Relaxed structures: amorphous Co49Fe23Ta15Nb13

A learned potential made each cell by melting and quenching, and DFT then relaxed it at 0 K.

A cell of the glass, with its volume free (Co48Fe23Nb13Ta15), relaxed in r2SCAN:
99
Lattice="10.8993 0 0 0 10.8993 0 0 0 10.8993" pbc="T T T"
Co 7.43 1.361 0.117
Nb 4.709 1.449 0.314
Co 1.671 9.439 0.318
Co 0.328 6.711 0.436
Fe 9.38 2.847 0.531
Fe 6.679 3.482 0.738
Fe 2.74 3.312 0.777
Fe 0.468 4.442 1.039
Co 7.579 8.08 0.963
Co 5.99 10.055 1.014
Ta 8.882 5.553 1.071
Co 4.049 8.049 1.186
Co 8.21 10.52 1.338
Ta 5.799 6.179 1.386
Ta 9.978 8.687 1.427
Co 0.773 2.18 1.506
Ta 2.873 5.837 1.538
Co 3.629 10.284 1.797
Fe 1.169 10.822 1.917
Fe 9.855 0.824 2.312
Fe 1.814 8.272 2.381
Co 5.794 1.256 2.533
Co 7.922 2.009 2.694
Fe 7.466 4.434 2.731
Nb 3.052 1.64 2.82
Nb 4.804 3.767 2.847
Co 5.73 8.397 2.803
Co 1.766 3.927 2.999
Fe 7.888 6.987 2.959
Ta 0.33 6.117 3.14
Ta 10.014 3.393 3.303
Nb 7.805 9.671 3.61
Co 10.696 9.998 3.657
Co 0.853 1.441 3.944
Co 9.728 7.856 3.906
Co 3.691 7.986 3.918
Fe 2.246 10.19 3.929
Co 3.211 5.668 4.074
Ta 4.853 10.44 4.077
Nb 5.964 6.208 4.392
Co 8.784 5.403 4.468
Fe 7.199 3.264 4.687
Co 1.096 8.266 4.739
Co 6.908 0.771 4.795
Co 4.914 2.118 4.834
Ta 9.336 0.966 5.008
Co 0.334 4.559 5.097
Ta 2.516 3.449 5.319
Co 5.682 8.553 5.532
Co 2.925 0.951 5.62
Co 7.919 7.494 5.623
Fe 4.9 4.352 5.699
Co 9.715 9.317 5.704
Co 0.862 10.643 5.826
Fe 2.138 6.454 6.044
Co 0.303 2.238 6.115
Nb 10.387 6.606 6.062
Ta 3.121 9.246 6.225
Ta 9.234 3.676 6.397
Co 5.1 0.126 6.516
Co 7.093 5.094 6.452
Co 4.503 6.737 6.65
Ta 7.419 10.03 6.712
Ta 6.678 2.167 6.955
Fe 4.131 2.558 7.131
Co 0.759 8.58 7.089
Fe 0.794 4.255 7.599
Nb 10.076 0.009 7.71
Co 3.005 4.962 7.661
Fe 9.263 8.234 7.765
Co 4.989 8.956 7.928
Nb 1.623 1.562 7.988
Co 9.015 5.762 7.966
Nb 6.816 7.31 7.974
Ta 5.379 4.695 8.292
Fe 2.786 7.588 8.253
Co 3.98 0.668 8.48
Fe 0.596 6.473 8.505
Co 1.864 10.132 8.581
Fe 10.087 2.547 8.65
Co 8.143 1.261 8.813
Co 6.109 10.826 9.133
Co 5.794 2.41 9.299
Fe 3.327 3.001 9.338
Nb 7.889 3.917 9.328
Ta 0.102 8.733 9.556
Fe 10.299 4.834 9.782
Co 4.419 6.652 9.817
Nb 8.219 9.682 9.783
Fe 2.122 5.114 9.902
Fe 8.983 7.1 9.959
Co 0.92 2.919 10.08
Nb 3.895 9.602 10.077
Co 6.848 5.898 10.161
Co 6.027 8.334 10.207
Co 2.301 7.369 10.477
Nb 10.557 0.504 10.559
Co 2.308 0.898 10.711
Co 4.666 4.366 10.8

A cell of the glass, with its volume free (Co50Fe23Nb13Ta15), relaxed in r2SCAN:
101
Lattice="10.9466 0 0 0 10.9466 0 0 0 10.9466" pbc="T T T"
Fe 2.588 4.732 0.105
Nb 1.207 7.25 0.148
Co 9.834 8.67 0.107
Fe 8.032 10.181 0.093
Nb 10.33 0.533 0.335
Ta 4.298 6.818 0.334
Fe 8.293 1.965 0.641
Fe 6.48 3.525 0.658
Nb 5.61 9.213 0.706
Fe 6.829 6.111 0.827
Co 0.188 4.967 0.86
Co 8.669 4.638 1.098
Fe 4.112 0.32 1.357
Co 0.949 9.395 1.382
Co 4.331 4.33 1.64
Co 2.671 2.259 1.656
Co 10.648 2.818 1.656
Ta 9.676 6.853 1.832
Co 7.645 8.379 1.83
Nb 7.161 0.405 2.25
Co 3.059 6.226 2.293
Co 5.269 2.231 2.368
Fe 1.726 4.236 2.401
Nb 3.172 8.746 2.515
Ta 9.703 9.646 2.721
Ta 1.431 0.354 2.831
Co 0.961 6.67 2.843
Co 9.744 1.135 2.902
Nb 8.06 3.175 2.945
Co 6.138 4.637 3.007
Ta 5.491 7.082 3.047
Co 10.292 4.617 3.32
Co 7.958 6.098 3.327
Co 6.19 9.635 3.58
Co 0.724 8.683 3.843
Co 3.114 2.704 3.918
Nb 4.303 0.267 4.016
Co 3.954 4.936 4.01
Fe 0.657 2.597 4.104
Co 6.514 1.32 4.449
Co 1.66 4.965 4.61
Fe 8.363 10.501 4.629
Co 2.94 7.052 4.692
Co 10.911 0.118 4.827
Nb 7.689 8.02 4.819
Ta 10.424 6.697 4.978
Fe 2.461 9.579 4.977
Fe 4.785 8.628 5.111
Ta 8.932 1.954 5.165
Nb 5.659 3.461 5.166
Ta 8.301 4.838 5.39
Co 2.232 0.883 5.52
Co 5.864 6.278 5.58
Co 9.999 9.065 5.62
Co 10.712 4.049 5.849
Co 4.479 1.47 6.215
Fe 2.467 3.249 6.193
Co 1.246 8.066 6.277
Ta 6.51 10.627 6.32
Fe 3.908 5.19 6.436
Co 0.291 1.828 6.478
Co 9.298 0.319 6.906
Co 6.969 2.11 6.887
Co 3.671 7.533 6.886
Nb 1.43 5.772 7.057
Fe 6.069 8.264 7.221
Ta 3.768 10.115 7.194
Ta 0.718 10.298 7.223
Fe 8.028 6.744 7.329
Co 8.388 9.091 7.263
Co 7.038 4.472 7.4
Co 9.145 2.894 7.573
Co 4.801 3.383 7.771
Co 9.721 5.2 7.855
Fe 0.551 3.45 8.104
Ta 2.413 1.475 8.304
Nb 5.534 6.153 8.34
Fe 5.387 1.156 8.428
Nb 10.452 7.698 8.366
Fe 2.124 8.276 8.569
Co 2.83 4.031 8.715
Co 10.808 1.207 8.848
Co 6.334 9.995 9.016
Nb 8.099 0.998 9.051
Co 3.122 6.292 9.101
Co 9.537 9.995 9.07
Fe 4.568 8.466 9.184
Co 6.747 3.019 9.307
Fe 0.753 5.339 9.499
Co 7.621 5.187 9.651
Ta 7.618 7.902 9.773
Fe 0.793 9.772 9.817
Co 4.042 10.788 9.804
Ta 9.679 3.442 10.083
Co 5.003 4.679 10.14
Co 9.602 6.24 10.259
Ta 4.121 2.425 10.533
Co 1.241 2.866 10.464
Fe 1.952 0.623 10.935
Co 6.133 0.89 10.864
Fe 2.912 9.138 10.875

A cell of the glass, with its volume free (Co48Fe23Nb13Ta15), relaxed in r2SCAN:
99
Lattice="10.8953 0 0 0 10.8953 0 0 0 10.8953" pbc="T T T"
Co 6.351 3.381 0.437
Co 9.712 1.679 0.618
Fe 10.395 8.035 0.643
Nb 10.701 5.029 0.698
Fe 1.775 0.577 0.792
Fe 4.506 5.623 0.753
Co 6.139 9.753 0.813
Ta 7.351 1.08 1.064
Fe 8.539 3.622 1.439
Co 2.452 3.863 1.446
Nb 4.422 1.238 1.543
Nb 1.904 6.75 1.458
Fe 8.87 6.572 1.611
Fe 4.219 7.847 1.72
Co 6.548 7.635 1.828
Nb 8.492 9.34 2.029
Fe 2.039 9.335 2.14
Fe 4.786 3.611 2.24
Fe 10.867 10.511 2.255
Ta 0.235 2.507 2.44
Nb 6.66 5.287 2.702
Co 9.034 0.883 3.045
Co 1.059 5.039 3.025
Co 2.223 0.957 3.077
Co 3.684 5.59 3.064
Co 6.615 0.17 3.204
Nb 4.318 9.916 3.261
Nb 10.78 7.826 3.375
Nb 7.105 2.645 3.46
Ta 9.633 4.886 3.668
Fe 8.022 7.119 3.757
Co 5.239 7.156 3.868
Co 2.744 7.525 3.937
Co 4.721 1.808 4.047
Nb 2.842 3.5 4.043
Co 6.546 9.035 4.277
Co 1.823 9.624 4.503
Co 5.377 4.336 4.599
Ta 10.865 0.443 4.792
Co 0.627 3.006 4.776
Fe 9.204 2.52 4.947
Nb 8.837 9.226 4.979
Co 7.835 4.56 5.33
Ta 1.048 5.964 5.301
Co 7.878 0.627 5.386
Ta 2.948 0.817 5.491
Fe 5.537 0.117 5.567
Co 9.386 6.665 5.636
Co 4.505 8.762 5.604
Fe 6.372 2.453 5.872
Ta 3.915 5.887 5.904
Ta 6.726 6.905 5.953
Co 0.033 8.697 6.087
Co 4.088 3.155 6.293
Co 10.219 4.37 6.307
Fe 2.389 8.131 6.367
Co 1.997 4.075 6.523
Co 6.788 9.361 6.823
Co 6.08 4.68 6.933
Fe 1.269 10.392 7.033
Ta 0.449 2.102 7.177
Ta 8.442 2.788 7.444
Ta 9.458 10.743 7.418
Co 0.004 6.886 7.529
Co 6.865 0.634 7.718
Co 2.746 1.504 7.748
Fe 8.52 5.5 7.677
Fe 8.704 8.103 7.653
Ta 4.134 10.365 7.825
Co 2.357 6.233 7.949
Co 4.52 7.83 7.927
Nb 5.267 2.433 8.323
Co 6.808 6.931 8.521
Co 2.809 3.641 8.592
Ta 0.266 4.659 8.577
Co 2.114 8.669 8.576
Nb 4.677 5.4 8.921
Co 6.911 4.184 9.019
Co 10.564 8.875 8.954
Co 9.94 1.58 9.111
Co 6.202 9.323 9.1
Co 1.41 0.025 9.284
Co 7.618 2.02 9.729
Co 9.425 6.555 9.677
Fe 8.172 10.6 9.746
Co 0.881 6.895 9.807
Fe 5.677 0.556 10.015
Co 3.425 1.321 9.96
Fe 9.117 3.783 10.022
Co 3.222 7.264 10.119
Nb 1.092 2.548 10.277
Fe 2.341 5.042 10.337
Co 5.502 7.623 10.469
Fe 8.037 8.317 10.466
Co 4.141 3.384 10.666
Ta 3.796 9.711 10.703
Fe 10.363 10.485 10.677
Ta 7.247 5.75 10.792
Co 1.443 9.008 10.827

A cell of the glass, with its volume free (Co50Fe23Nb13Ta15), relaxed in r2SCAN:
101
Lattice="10.9516 0 0 0 10.9516 0 0 0 10.9516" pbc="T T T"
Ta 4.888 4.497 0.029
Co 5.061 9.497 0.13
Fe 9.966 6.201 0.396
Co 6.048 0.638 0.523
Ta 9.156 3.527 0.472
Ta 2.493 9.019 0.508
Co 7.392 5.444 0.699
Fe 6.453 7.647 0.666
Co 6.836 2.843 0.842
Co 8.551 0.414 1.031
Co 0.957 3.174 1.142
Ta 1.714 0.851 1.216
Co 10.847 10.191 1.397
Nb 8.883 8.547 1.468
Ta 4.382 2.205 1.57
Fe 4.706 6.291 1.68
Co 0.433 7.612 1.811
Co 6.603 9.801 1.944
Co 10.164 1.695 2.092
Co 0.274 5.234 2.11
Nb 2.891 4.459 2.233
Co 4.432 8.469 2.25
Fe 4.141 10.743 2.403
Fe 8.751 6.055 2.482
Co 2.487 7.043 2.596
Ta 6.951 1.32 2.917
Nb 6.048 4.164 2.899
Fe 2.028 9.447 3.035
Fe 8.907 3.662 3.073
Co 2.617 1.538 3.344
Nb 6.511 7.659 3.495
Co 10.604 8.898 3.524
Fe 8.316 10.082 3.584
Ta 0.587 3.183 3.719
Nb 0.455 0.271 3.997
Co 4.533 5.818 3.994
Co 5.587 9.978 4.147
Co 9.174 1.482 4.33
Co 8.778 7.781 4.269
Nb 10.661 6.065 4.404
Co 2.074 5.748 4.452
Co 3.304 3.691 4.562
Nb 4.74 1.577 4.785
Ta 3.646 8.068 4.838
Co 7.25 2.803 4.994
Ta 7.731 5.437 4.978
Co 3.006 10.595 5.066
Fe 1.042 8.716 5.342
Co 7.167 0.336 5.402
Fe 9.522 3.645 5.452
Co 5.473 4.166 5.61
Fe 2.185 1.918 5.662
Co 5.711 6.779 5.852
Co 7.345 8.766 5.922
Ta 9.558 10.2 5.977
Fe 10.79 1.824 6.134
Co 1.075 4.097 6.064
Co 3.531 5.483 6.277
Co 9.861 7.651 6.357
Fe 1.516 6.761 6.721
Nb 5.243 9.964 6.67
Fe 1.167 10.907 6.68
Co 8.532 1.708 6.77
Co 9.98 5.369 6.89
Co 2.637 9.164 7.132
Co 7.737 4.082 7.151
Ta 6.07 2.022 7.307
Fe 3.501 3.346 7.253
Nb 7.676 6.743 7.534
Nb 3.488 0.807 7.845
Nb 4.377 7.31 7.79
Co 7.553 10.677 7.765
Fe 5.56 4.732 7.875
Co 0.314 9.026 7.853
Co 10.131 0.542 8.141
Co 1.246 2.211 8.059
Fe 1.496 4.801 8.232
Ta 9.919 3.274 8.3
Co 8.939 8.92 8.259
Ta 10.661 6.692 8.834
Co 6.356 8.624 8.785
Co 3.557 5.297 9.011
Co 2.078 7.746 9.051
Co 3.833 9.444 9.114
Co 5.66 0.027 9.173
Co 8.711 5.239 9.401
Co 7.025 3.772 9.506
Nb 1.341 10.762 9.464
Nb 7.972 1.428 9.648
Fe 6.181 6.264 9.65
Fe 5.122 2.272 9.757
Ta 2.534 2.9 10.112
Fe 8.381 7.563 10.084
Fe 9.754 10.22 10.137
Fe 0.231 4.282 10.197
Co 10.694 1.652 10.402
Co 4.246 7.314 10.484
Fe 7.396 9.817 10.467
Co 3.697 0.462 10.636
Co 0.134 8.375 10.563
Ta 1.958 6.017 10.938
